Relaxed point defects in LaCuW2O8 (P-1)

Each is one defect in a periodic cell, named by the atoms that it adds and removes. Nearby atoms may have rearranged, and its site needn't be the most stable one. Unless it was free, the lattice is the bulk crystal's, which may come from another functional.

La in place of one O atom (Cu8La9O63W16, charge +2, atomic moments summing to 1 μB), loosely relaxed in r2SCAN:
96
Lattice="7.3211 -7.4919 0.0755 -0.5101 -0.8881 -12.1035 10.554 3.2237 -6.0609" pbc="T T T"
O 8.338 1.76 -17.088
O 12.558 -2.099 -16.528
O 6.243 0.757 -15.506
O 14.455 -4.164 -15.334
O 10.49 0.576 -15.079
La 6.982 -1.634 -14.905
La 14.166 -1.571 -14.83
O 9.485 -2.059 -14.702
W 10.211 -0.625 -13.844
O 11.59 -4.032 -13.631
O 11.96 -1.315 -13.602
O 4.877 -1.206 -13.567
La 13.571 -5.52 -13.382
O 8.391 -0.037 -13.381
O 8.842 -4.973 -13.151
O 13.898 -2.992 -12.644
O 6.718 -2.912 -12.596
Cu 15.937 -3.832 -12.303
Cu 8.525 -3.09 -12.22
W 4.952 -3.008 -12.244
W 12.097 -2.932 -12.236
O 10.606 -7.014 -12.058
O 10.505 0.418 -12.115
O 2.987 -2.182 -12.032
O 10.192 -2.217 -11.975
Cu 5.063 -6.155 -11.889
W 8.668 -6.202 -11.855
W 8.66 1.206 -11.629
O 6.891 -6.349 -11.509
O 6.727 0.969 -11.377
Cu 12.107 -6.211 -11.095
O 4.731 -4.28 -10.993
O 11.981 -4.211 -10.958
O 5.008 -1.54 -10.858
O 12.271 -1.499 -10.861
O 1.45 -0.442 -10.568
O 8.687 -0.609 -10.542
O 9.123 2.477 -10.504
O 9.255 -5.264 -10.446
W 3.165 -1.116 -10.321
W 10.449 -1.117 -10.24
O 3.942 0.313 -9.454
La 6.62 -7.758 -9.37
O 11.149 0.311 -9.378
La 6.545 -0.418 -9.295
O 2.974 -2.376 -9.124
O 7.125 -2.836 -8.987
O 14.412 -2.736 -8.989
O 10.296 -2.38 -9.038
O 6.122 -5.466 -8.678
O 13.459 -5.413 -8.746
La 10.828 -4.79 -8.662
W 14.224 -4.05 -7.852
W 6.907 -4.082 -7.779
O 8.278 0.099 -7.724
O 8.167 -7.373 -7.561
O 8.648 -4.716 -7.552
O 15.954 -4.701 -7.577
O 5.098 -3.624 -7.208
O 12.414 -3.606 -7.228
O 5.422 -0.877 -7.148
O 12.705 -0.855 -7.127
O 10.568 -6.269 -6.559
O 10.576 1.223 -6.609
Cu 5.08 0.999 -6.328
Cu 12.392 1.032 -6.252
W 8.805 1.08 -6.326
W 8.794 -6.385 -6.193
O 6.793 1.84 -6.156
O 14.453 -2.966 -6.069
O 7.173 -2.925 -6.114
O 6.831 -5.596 -5.94
Cu 8.861 -2.058 -5.905
W 12.463 -2.103 -5.858
Cu 1.654 -1.944 -5.851
W 5.235 -2.102 -5.843
O 3.466 -2.186 -5.498
O 10.689 -2.184 -5.536
O 8.582 -0.116 -5.007
O 1.325 -0.095 -4.939
O 8.922 -4.857 -4.84
O 12.568 -3.838 -4.563
W 14.308 -4.49 -4.492
O 5.362 -3.786 -4.488
O 5.828 -1.149 -4.446
W 7.08 -4.455 -4.28
O 7.872 -3.054 -3.389
La 10.374 -3.575 -3.297
La 3.241 -3.512 -3.251
O 6.905 -5.674 -3.041
O 11.183 -5.9 -2.791
O 2.907 -1.102 -2.69
La 0.316 -0.52 -2.693
W 3.637 0.261 -1.741
O 4.875 -2.998 -1.589
O 9.112 -6.826 -1.119

La in place of one O atom (Cu8La9O63W16, charge +4, atomic moments summing to 0.9 μB), loosely relaxed in r2SCAN:
96
Lattice="7.3211 -7.4919 0.0755 -0.5101 -0.8881 -12.1035 10.554 3.2237 -6.0609" pbc="T T T"
O 8.381 1.753 -16.974
O 12.595 -2.043 -16.525
W 13.846 -5.335 -16.335
La 17.11 -4.618 -15.4
O 14.639 -3.96 -15.428
O 6.32 0.925 -15.186
O 10.565 0.531 -14.995
La 6.967 -1.43 -14.898
La 14.217 -1.644 -14.791
O 9.527 -2.162 -14.686
W 10.358 -0.751 -13.82
O 4.764 -1.432 -13.701
O 11.654 -4.121 -13.602
O 12.059 -1.446 -13.59
O 8.48 -0.313 -13.321
O 8.898 -5.104 -13.146
O 16.229 -5.054 -13.119
Cu 8.613 -3.085 -12.894
O 6.667 -2.937 -12.62
O 13.962 -3.009 -12.51
W 4.819 -3.051 -12.376
W 12.192 -3.141 -12.192
O 3.324 0.344 -12.242
Cu 15.792 -3.263 -12.11
O 10.506 0.287 -12.121
Cu 5.157 -6.365 -11.994
Cu 12.291 -6.224 -11.957
O 2.988 -2.296 -12.034
O 10.195 -2.348 -12.046
W 8.542 1.157 -11.96
W 8.779 -6.418 -11.926
O 6.78 1.131 -11.667
O 6.964 -6.308 -11.533
O 4.908 -4.214 -10.964
O 11.98 -4.371 -10.906
O 5.064 -1.556 -10.866
O 12.172 -1.634 -10.847
O 8.569 -0.641 -10.633
O 1.505 -0.525 -10.568
O 9.259 -5.354 -10.491
La 7.327 -3.966 -10.513
O 9.109 2.021 -10.486
W 10.308 -1.251 -10.335
W 3.258 -1.168 -10.293
O 11.024 0.106 -9.367
O 3.916 0.242 -9.366
La 13.598 -0.441 -9.325
La 6.503 -0.231 -9.27
O 10.031 -2.611 -9.247
O 3.052 -2.434 -9.112
O 14.391 -2.808 -8.979
O 6.295 -5.41 -8.77
La 10.715 2.532 -8.847
La 10.973 -4.89 -8.718
O 13.425 -5.441 -8.635
O 7.285 -2.863 -8.482
W 14.207 -4.038 -7.754
O 8.664 -5.384 -7.571
O 8.164 0.124 -7.617
O 15.931 -4.704 -7.524
W 6.864 -4.216 -7.36
O 5.378 -1.043 -7.257
O 12.381 -3.613 -7.187
O 12.637 -0.855 -7.101
O 5.074 -3.738 -6.947
O 10.519 1.247 -6.622
O 10.83 -6.189 -6.192
Cu 12.318 1.026 -6.212
W 8.756 1.102 -6.242
O 14.45 -2.915 -6.083
O 6.82 1.901 -5.954
W 9.086 -6.065 -5.883
Cu 1.639 -2.076 -5.889
O 7.138 -2.889 -5.779
W 12.485 -2.095 -5.816
W 5.189 -2.036 -5.792
O 6.879 -5.48 -5.713
Cu 8.872 -2.077 -5.735
Cu 5.248 0.721 -5.674
O 10.714 -2.223 -5.46
O 3.433 -2.189 -5.443
O 1.215 -0.164 -5.392
O 8.613 -0.117 -4.926
O 8.979 -4.825 -4.537
O 12.641 -3.792 -4.472
O 5.759 -0.869 -4.502
O 5.296 -3.66 -4.223
W 6.977 -4.313 -4.009
La 10.595 -3.566 -3.215
O 7.83 -3.004 -3.126
O 11.071 -6.095 -2.96
O 6.869 -5.674 -2.915
O 2.776 -1.233 -2.775
W 3.552 0.121 -1.866
O 4.8 -3.278 -1.521
O 9.056 -6.97 -1.158

La in place of one O atom (Cu8La9O63W16, charge -2, atomic moments summing to 0.9 μB), loosely relaxed in r2SCAN:
96
Lattice="7.3211 -7.4919 0.0755 -0.5101 -0.8881 -12.1035 10.554 3.2237 -6.0609" pbc="T T T"
O 8.327 1.731 -16.929
O 12.675 -1.975 -16.605
W 13.81 -5.302 -16.299
O 14.59 -3.935 -15.422
O 6.294 0.935 -15.165
La 17.204 -4.929 -15.093
La 7.053 -1.414 -14.745
O 10.433 0.466 -14.708
O 9.312 -2.4 -14.125
O 12.094 -1.602 -13.856
O 4.764 -1.299 -13.611
O 11.545 -4.192 -13.535
W 10.366 -0.959 -13.39
O 8.36 -0.312 -13.112
O 8.692 -5.062 -13.04
O 15.956 -5.089 -13.044
O 14.076 -2.858 -12.754
O 6.601 -2.878 -12.728
Cu 15.853 -3.232 -12.258
W 12.279 -3.07 -12.314
W 4.838 -3.021 -12.291
O 10.467 0.625 -12.081
O 10.549 -7.095 -12.033
O 2.991 -2.238 -11.967
Cu 12.177 -6.146 -11.788
W 8.428 1.156 -11.786
W 8.535 -6.466 -11.685
Cu 5.057 -6.199 -11.724
La 8.597 -3.103 -11.488
O 6.656 1.111 -11.432
O 6.799 -6.608 -11.241
O 4.849 -4.258 -10.984
O 12.074 -4.245 -10.946
O 12.624 -1.597 -10.941
O 5.084 -1.518 -10.874
W 10.757 -1.065 -10.906
O 8.697 -0.471 -10.567
O 9.218 -5.196 -10.449
O 1.523 -0.479 -10.429
O 9.03 2.229 -10.437
W 3.303 -1.067 -10.252
O 10.178 -2.52 -9.776
O 11.444 0.395 -9.608
O 4.015 0.364 -9.392
La 6.627 -0.263 -9.323
O 7.249 -2.805 -9.144
O 3.117 -2.335 -9.061
O 14.453 -2.728 -8.893
La 10.798 2.452 -8.887
La 10.912 -4.649 -8.848
O 6.314 -5.408 -8.653
La 3.693 -4.779 -8.737
O 13.494 -5.382 -8.636
W 7.003 -3.988 -7.827
W 14.256 -4.012 -7.729
O 8.189 0.178 -7.567
O 8.317 -7.239 -7.525
O 15.978 -4.658 -7.462
O 8.763 -4.551 -7.503
O 5.225 -3.483 -7.284
O 12.398 -3.571 -7.172
O 5.505 -0.772 -7.16
O 12.614 -0.856 -7.128
O 10.666 -6.15 -6.508
O 10.55 1.223 -6.527
Cu 5.152 1.097 -6.279
W 8.908 -6.244 -6.169
W 8.783 1.134 -6.17
Cu 12.363 1.051 -6.168
O 7.229 -2.834 -6.098
O 6.91 -5.462 -5.964
O 14.434 -2.898 -6.036
O 6.817 1.942 -5.959
W 12.483 -2.071 -5.813
W 5.284 -1.981 -5.844
Cu 8.908 -2.002 -5.773
Cu 1.656 -1.88 -5.738
O 3.507 -2.053 -5.569
O 10.725 -2.133 -5.359
O 8.628 -0.106 -4.872
O 1.376 0.049 -4.916
O 8.934 -4.734 -4.775
O 5.355 -3.691 -4.564
O 5.87 -1.035 -4.451
O 12.596 -3.753 -4.43
W 7.077 -4.339 -4.323
O 7.78 -2.931 -3.369
La 3.142 -3.517 -3.266
O 6.788 -5.665 -3.116
La 10.425 -3.531 -3.127
O 11.065 -5.93 -2.837
O 2.886 -1.131 -2.68
Cu 7.536 -4.643 -1.695
W 3.552 0.264 -1.747
O 4.82 -3.156 -1.547
O 9.017 -6.917 -1.121

La in place of one Cu atom (Cu7La9O64W16, charge +2), loosely relaxed in r2SCAN:
96
Lattice="7.3211 -7.4919 0.0755 -0.5101 -0.8881 -12.1035 10.554 3.2237 -6.0609" pbc="T T T"
O 8.313 1.74 -16.973
O 12.581 -1.997 -16.551
W 13.797 -5.333 -16.331
O 14.574 -3.957 -15.424
La 17.13 -4.602 -15.308
O 6.285 0.89 -15.214
O 10.49 0.523 -14.975
La 6.949 -1.509 -14.895
O 9.548 -2.142 -14.802
La 14.209 -1.594 -14.827
W 10.292 -0.806 -13.852
O 11.575 -4.106 -13.687
O 4.752 -1.321 -13.679
O 12.047 -1.415 -13.623
O 8.47 -0.385 -13.27
O 16.062 -5.112 -13.088
O 8.746 -5.01 -13.03
O 6.606 -2.814 -12.719
O 13.925 -3.021 -12.611
Cu 15.746 -3.19 -12.251
W 12.149 -3.121 -12.318
W 4.821 -3.026 -12.315
O 10.573 -7.08 -12.118
O 10.23 -2.271 -12.099
O 10.52 0.316 -12.083
O 2.962 -2.241 -12.037
W 8.623 -6.376 -11.863
Cu 12.248 -6.184 -11.853
W 8.513 1.124 -11.905
Cu 5.041 -6.212 -11.823
O 6.744 1.035 -11.578
O 6.858 -6.41 -11.485
La 8.28 -3.222 -11.21
O 4.843 -4.252 -11.007
O 11.901 -4.297 -10.976
O 12.271 -1.562 -10.894
O 5.019 -1.513 -10.905
O 8.646 -0.683 -10.632
O 1.458 -0.508 -10.568
O 9.092 1.999 -10.455
O 9.163 -5.303 -10.437
W 10.524 -1.048 -10.37
W 3.214 -1.112 -10.307
O 10.146 -2.503 -9.401
O 3.919 0.289 -9.401
La 6.489 -0.235 -9.285
O 11.152 0.228 -9.298
O 3.025 -2.393 -9.138
O 7.185 -2.77 -9.03
O 14.4 -2.738 -8.961
La 10.739 2.639 -8.814
O 6.25 -5.403 -8.682
O 13.435 -5.385 -8.685
La 10.918 -4.842 -8.697
W 6.965 -4.017 -7.756
W 14.203 -4 -7.768
O 8.16 0.183 -7.659
O 8.238 -7.305 -7.584
O 15.922 -4.653 -7.519
O 8.708 -4.637 -7.53
O 5.146 -3.584 -7.233
O 12.363 -3.59 -7.203
O 5.411 -0.832 -7.15
O 12.661 -0.86 -7.142
O 10.506 1.255 -6.58
O 10.591 -6.256 -6.5
W 8.815 -6.349 -6.185
Cu 12.324 1.012 -6.248
Cu 5.089 1.075 -6.216
W 8.736 1.129 -6.242
O 7.187 -2.858 -6.102
O 14.41 -2.901 -6.076
O 6.862 -5.505 -5.972
O 6.777 1.931 -5.997
Cu 8.879 -2.016 -5.852
Cu 1.624 -1.93 -5.861
W 5.224 -2.058 -5.85
W 12.472 -2.073 -5.828
O 3.45 -2.172 -5.524
O 10.7 -2.183 -5.481
O 1.261 -0.077 -4.957
O 8.56 -0.12 -4.964
O 8.906 -4.827 -4.817
O 5.359 -3.756 -4.514
O 12.586 -3.776 -4.476
O 5.792 -1.094 -4.453
W 7.087 -4.401 -4.244
La 3.218 -3.565 -3.301
La 10.401 -3.616 -3.295
O 7.833 -3.024 -3.33
O 6.882 -5.678 -3.065
O 11.022 -6.012 -2.916
O 2.793 -1.186 -2.696
W 3.554 0.2 -1.814
O 4.813 -3.143 -1.577
O 9.022 -6.901 -1.126

La in place of one Cu atom (Cu7La9O64W16, charge +1, atomic moments summing to 0.9 μB), loosely relaxed in r2SCAN:
96
Lattice="7.3211 -7.4919 0.0755 -0.5101 -0.8881 -12.1035 10.554 3.2237 -6.0609" pbc="T T T"
O 8.305 1.735 -16.966
O 12.569 -2.009 -16.548
W 13.789 -5.331 -16.324
O 14.567 -3.955 -15.419
O 6.284 0.89 -15.206
O 10.488 0.528 -14.989
La 6.935 -1.504 -14.879
O 9.555 -2.138 -14.802
La 14.212 -1.583 -14.846
W 10.297 -0.798 -13.857
O 11.625 -4.078 -13.699
O 4.731 -1.357 -13.685
O 12.059 -1.387 -13.631
O 8.472 -0.38 -13.277
O 16.065 -5.115 -13.102
O 8.854 -4.978 -13.042
O 6.6 -2.843 -12.757
O 13.949 -2.982 -12.613
Cu 15.763 -3.207 -12.257
W 12.174 -3.098 -12.318
W 4.825 -3.031 -12.334
O 10.575 -7.102 -12.117
O 10.254 -2.255 -12.109
O 10.519 0.332 -12.096
O 2.955 -2.251 -12.037
W 8.519 1.13 -11.906
W 8.607 -6.374 -11.824
Cu 5.025 -6.207 -11.824
Cu 12.243 -6.203 -11.848
O 6.747 1.043 -11.586
O 6.837 -6.443 -11.46
La 8.304 -3.29 -11.269
O 11.94 -4.29 -10.99
O 4.839 -4.247 -11.006
O 5.035 -1.523 -10.923
O 12.277 -1.545 -10.892
O 8.649 -0.667 -10.639
O 1.481 -0.457 -10.538
O 9.093 2.018 -10.464
O 9.196 -5.235 -10.384
W 10.512 -1.055 -10.377
W 3.225 -1.114 -10.328
O 10.158 -2.497 -9.394
O 3.979 0.284 -9.416
La 6.582 -7.823 -9.265
La 6.482 -0.252 -9.305
O 11.141 0.235 -9.313
O 3.026 -2.396 -9.159
O 7.194 -2.779 -9.035
O 14.386 -2.736 -8.95
La 10.75 2.648 -8.8
O 6.25 -5.404 -8.676
O 13.447 -5.392 -8.687
La 10.903 -4.883 -8.73
W 6.969 -4.014 -7.758
W 14.19 -4.005 -7.762
O 8.153 0.18 -7.656
O 8.228 -7.299 -7.573
O 15.915 -4.656 -7.511
O 8.707 -4.634 -7.508
O 5.146 -3.576 -7.24
O 12.355 -3.606 -7.195
O 5.415 -0.832 -7.152
O 12.633 -0.879 -7.135
O 10.5 1.253 -6.573
O 10.586 -6.265 -6.493
W 8.812 -6.344 -6.174
Cu 12.319 1.009 -6.248
Cu 5.084 1.072 -6.216
W 8.727 1.128 -6.241
O 7.18 -2.859 -6.098
O 14.4 -2.911 -6.065
O 6.861 -5.504 -5.965
O 6.771 1.925 -5.99
W 5.218 -2.057 -5.852
Cu 1.619 -1.921 -5.861
W 12.45 -2.092 -5.817
Cu 8.867 -2.023 -5.823
O 3.444 -2.163 -5.53
O 10.684 -2.197 -5.462
O 8.548 -0.121 -4.961
O 1.256 -0.074 -4.947
O 8.897 -4.832 -4.796
O 5.344 -3.752 -4.518
O 12.576 -3.789 -4.464
O 5.792 -1.093 -4.456
W 7.073 -4.4 -4.242
La 3.201 -3.556 -3.286
O 7.813 -3.021 -3.326
La 10.373 -3.652 -3.204
O 6.851 -5.675 -3.066
O 11.082 -6.018 -2.937
O 2.778 -1.197 -2.693
W 3.527 0.215 -1.818
O 4.795 -3.184 -1.568
O 9.018 -6.845 -1.208

La in place of one W atom (Cu8La9O64W15, charge -3), loosely relaxed in r2SCAN:
96
Lattice="7.3211 -7.4919 0.0755 -0.5101 -0.8881 -12.1035 10.554 3.2237 -6.0609" pbc="T T T"
O 8.241 1.758 -16.937
O 12.501 -2.055 -16.512
W 13.705 -5.394 -16.329
La 17.084 -4.571 -15.315
O 14.289 -4.071 -15.301
O 6.181 0.751 -15.294
O 10.483 0.48 -15.067
La 6.889 -1.622 -14.92
O 9.519 -2.147 -14.757
La 14.223 -1.595 -14.804
W 10.261 -0.753 -13.849
O 11.569 -4.053 -13.671
O 11.996 -1.406 -13.584
O 4.746 -1.28 -13.62
O 8.446 -0.334 -13.293
O 16.089 -5.082 -13.129
O 8.854 -4.937 -13.031
O 13.925 -3.001 -12.554
Cu 15.826 -3.037 -12.552
O 6.639 -2.897 -12.649
W 12.148 -3.083 -12.279
W 4.873 -2.982 -12.279
O 10.527 0.403 -12.184
Cu 8.423 -3.017 -12.101
O 2.896 -2.185 -12.056
O 10.549 -7.002 -12.043
O 10.186 -2.271 -11.99
Cu 12.285 -6.222 -11.859
W 8.572 1.196 -11.901
Cu 4.996 -6.16 -11.822
W 8.608 -6.195 -11.778
O 6.826 -6.299 -11.563
O 6.786 1.088 -11.635
O 11.915 -4.316 -10.981
O 4.686 -4.224 -10.994
O 4.907 -1.447 -10.975
O 12.253 -1.579 -10.868
O 8.754 -0.453 -10.586
O 1.386 -0.433 -10.579
O 9.097 2.15 -10.483
O 9.068 -5.268 -10.285
W 10.438 -1.156 -10.299
W 3.117 -1.086 -10.33
O 7.118 -2.414 -9.601
La 6.53 -0.386 -9.398
O 11.182 0.234 -9.385
O 3.875 0.256 -9.374
O 2.924 -2.396 -9.191
O 10.203 -2.438 -9.12
O 14.426 -2.67 -8.892
O 5.832 -5.755 -8.723
O 13.522 -5.332 -8.732
La 11.003 -4.879 -8.72
La 7.258 -4.033 -8.175
W 14.232 -3.992 -7.759
O 8.218 0.182 -7.66
O 8.293 -7.302 -7.577
O 15.966 -4.617 -7.488
O 9.272 -4.781 -7.271
O 4.988 -3.562 -7.232
O 12.39 -3.594 -7.213
O 5.507 -0.912 -7.182
O 12.661 -0.874 -7.117
O 10.51 1.284 -6.547
Cu 12.323 0.999 -6.277
O 10.726 -6.687 -6.249
W 8.967 -6.393 -6.167
W 8.734 1.139 -6.247
Cu 5.213 0.927 -6.13
O 6.788 1.928 -6.079
O 7.17 -2.9 -5.971
O 14.392 -2.914 -6.008
O 6.978 -5.604 -5.891
W 5.27 -2.183 -5.931
Cu 8.836 -2.089 -5.785
W 12.435 -2.101 -5.815
Cu 1.657 -1.912 -5.823
O 10.658 -2.156 -5.505
O 3.481 -2.21 -5.438
O 1.231 -0.113 -4.895
O 8.557 -0.088 -4.948
O 8.989 -4.938 -4.678
O 12.483 -3.855 -4.542
O 5.345 -3.846 -4.471
O 5.8 -1.159 -4.459
W 7.092 -4.476 -4.298
La 3.21 -3.508 -3.333
O 7.859 -3.083 -3.329
La 10.353 -3.614 -3.247
O 6.86 -5.706 -3.055
O 11.061 -5.965 -2.816
La 0.232 -0.56 -2.78
O 2.781 -1.132 -2.658
W 3.516 0.24 -1.727
O 4.788 -3.032 -1.583
O 9.018 -6.804 -1.099

Cu in place of one O atom (Cu9La8O63W16, charge +1), loosely relaxed in r2SCAN:
96
Lattice="7.3211 -7.4919 0.0755 -0.5101 -0.8881 -12.1035 10.554 3.2237 -6.0609" pbc="T T T"
O 8.332 1.752 -16.995
O 12.572 -2.06 -16.509
W 13.81 -5.379 -16.365
O 14.593 -3.992 -15.365
O 6.348 0.902 -15.146
O 10.441 0.583 -15.009
La 6.98 -1.587 -14.841
La 14.21 -1.548 -14.806
O 9.552 -2.098 -14.73
W 10.28 -0.699 -13.823
Cu 14.827 -5.145 -13.741
O 11.617 -3.962 -13.653
O 4.814 -1.348 -13.633
O 12.027 -1.309 -13.583
O 8.417 -0.315 -13.274
O 8.878 -4.991 -13.163
O 6.701 -2.962 -12.616
O 13.982 -2.91 -12.57
W 4.927 -3.063 -12.273
Cu 8.523 -3.083 -12.252
W 12.196 -3.021 -12.236
O 10.63 -7.052 -12.135
O 10.415 0.463 -12.141
Cu 15.831 -3.69 -11.997
O 2.989 -2.231 -12.042
O 10.214 -2.237 -11.994
Cu 5.069 -6.173 -11.891
W 8.693 -6.241 -11.892
W 8.433 1.169 -11.9
Cu 12.282 -6.143 -11.778
O 6.907 -6.352 -11.562
O 6.739 1.005 -11.336
O 4.742 -4.28 -10.966
O 12.017 -4.273 -10.954
O 5.032 -1.537 -10.905
O 12.247 -1.522 -10.876
O 9.126 2.445 -10.8
O 1.483 -0.468 -10.624
O 9.264 -5.319 -10.465
O 8.658 -0.566 -10.51
W 3.215 -1.119 -10.346
W 10.396 -1.147 -10.283
La 6.704 -7.721 -9.417
O 3.945 0.28 -9.444
O 11.132 0.272 -9.405
La 6.491 -0.391 -9.254
O 3.004 -2.377 -9.148
O 10.264 -2.423 -9.089
O 14.378 -2.786 -8.962
O 7.148 -2.777 -8.938
O 6.188 -5.42 -8.674
La 10.876 -4.837 -8.726
O 13.437 -5.445 -8.626
W 14.198 -4.046 -7.761
W 6.942 -4.046 -7.748
O 8.178 0.138 -7.627
O 8.143 -7.353 -7.531
O 8.679 -4.691 -7.531
O 15.929 -4.71 -7.532
O 5.122 -3.599 -7.186
O 12.38 -3.635 -7.156
O 5.397 -0.851 -7.095
O 12.663 -0.875 -7.11
O 10.569 -6.272 -6.554
O 10.543 1.218 -6.579
W 8.799 -6.367 -6.174
Cu 12.365 1.036 -6.248
Cu 5.072 1.051 -6.231
W 8.777 1.096 -6.238
O 7.177 -2.905 -6.062
O 14.439 -2.94 -6.045
O 6.78 1.873 -5.955
O 6.828 -5.569 -5.918
W 5.217 -2.092 -5.804
Cu 8.876 -2.053 -5.822
W 12.481 -2.101 -5.814
Cu 1.607 -2.002 -5.821
O 3.44 -2.192 -5.479
O 10.708 -2.213 -5.462
O 1.339 -0.085 -4.927
O 8.585 -0.125 -4.935
O 8.916 -4.845 -4.82
O 5.351 -3.788 -4.465
O 12.616 -3.813 -4.444
O 5.814 -1.135 -4.412
W 7.085 -4.431 -4.245
La 3.188 -3.572 -3.259
La 10.424 -3.6 -3.253
O 7.86 -3.05 -3.338
O 6.898 -5.703 -3.051
O 11.12 -6.021 -2.902
O 2.83 -1.19 -2.687
La 0.258 -0.581 -2.75
W 3.603 0.192 -1.794
O 4.848 -3.132 -1.563
O 9.084 -6.869 -1.158

Cu in place of one O atom (Cu9La8O63W16, charge +3), loosely relaxed in r2SCAN:
96
Lattice="7.3211 -7.4919 0.0755 -0.5101 -0.8881 -12.1035 10.554 3.2237 -6.0609" pbc="T T T"
O 8.359 1.734 -17.001
O 12.592 -2.042 -16.533
W 13.858 -5.3 -16.405
O 14.635 -3.986 -15.404
O 6.304 0.85 -15.278
O 10.641 0.552 -15.073
La 6.937 -1.561 -14.895
O 9.495 -2.029 -14.648
Cu 12.436 -5.67 -14.09
W 10.419 -0.677 -13.865
O 11.536 -4.082 -13.621
O 12.071 -1.418 -13.64
O 4.833 -1.267 -13.585
O 8.431 0.108 -13.547
O 8.848 -4.985 -13.156
O 13.929 -3.017 -12.568
O 6.745 -2.841 -12.59
Cu 8.555 -3.095 -12.257
W 12.169 -3.089 -12.204
W 4.977 -2.997 -12.249
O 10.584 -7.031 -12.061
O 2.99 -2.195 -12.057
O 10.502 0.307 -12.144
Cu 15.699 -3.181 -12.019
Cu 5.068 -6.148 -11.896
O 10.228 -2.259 -11.939
W 8.675 -6.198 -11.848
W 8.439 0.821 -11.846
Cu 12.233 -6.219 -11.667
O 6.894 -6.344 -11.514
O 16.263 -5.003 -11.535
O 6.697 0.896 -11.467
O 4.792 -4.255 -10.983
O 11.999 -4.294 -10.896
O 12.321 -1.569 -10.856
O 5.01 -1.517 -10.864
O 1.449 -0.447 -10.587
O 9.248 -5.263 -10.439
O 8.732 -0.381 -10.423
W 10.561 -1.157 -10.268
W 3.17 -1.119 -10.324
La 6.657 -7.721 -9.406
O 3.914 0.265 -9.398
O 11.219 0.296 -9.426
O 2.987 -2.403 -9.154
La 6.421 -0.406 -9.174
O 10.331 -2.373 -9.051
O 14.412 -2.789 -8.965
O 7.206 -2.759 -8.931
La 3.725 -4.795 -8.795
O 6.236 -5.408 -8.664
O 13.464 -5.449 -8.675
La 10.877 -4.87 -8.667
W 14.212 -4.061 -7.779
W 6.989 -4.027 -7.74
O 15.953 -4.731 -7.573
O 8.182 0.097 -7.626
O 8.128 -7.359 -7.526
O 8.715 -4.701 -7.494
O 5.15 -3.605 -7.198
O 12.4 -3.623 -7.187
O 12.71 -0.877 -7.13
O 5.365 -0.849 -7.069
O 10.545 1.206 -6.591
O 10.563 -6.334 -6.478
W 8.771 1.085 -6.255
W 8.783 -6.394 -6.16
Cu 12.377 1.012 -6.239
Cu 5.082 1.085 -6.189
O 7.192 -2.884 -6.059
O 14.462 -2.954 -6.049
O 6.807 1.9 -6.015
O 6.871 -5.514 -5.923
Cu 8.885 -2.025 -5.862
W 5.205 -2.117 -5.805
W 12.493 -2.095 -5.824
Cu 1.605 -1.914 -5.76
O 3.437 -2.242 -5.469
O 10.714 -2.165 -5.489
O 1.214 -0.1 -4.9
O 8.581 -0.115 -4.932
O 8.929 -4.867 -4.775
O 5.362 -3.819 -4.483
O 12.612 -3.792 -4.494
O 5.779 -1.17 -4.391
W 7.1 -4.436 -4.225
La 10.339 -3.534 -3.323
O 7.856 -3.038 -3.32
La 3.288 -3.547 -3.206
O 6.891 -5.712 -3.04
O 11.185 -5.915 -2.776
O 2.87 -1.125 -2.706
La 0.319 -0.531 -2.632
W 3.607 0.216 -1.741
O 4.925 -3.046 -1.569
O 9.087 -6.849 -1.125
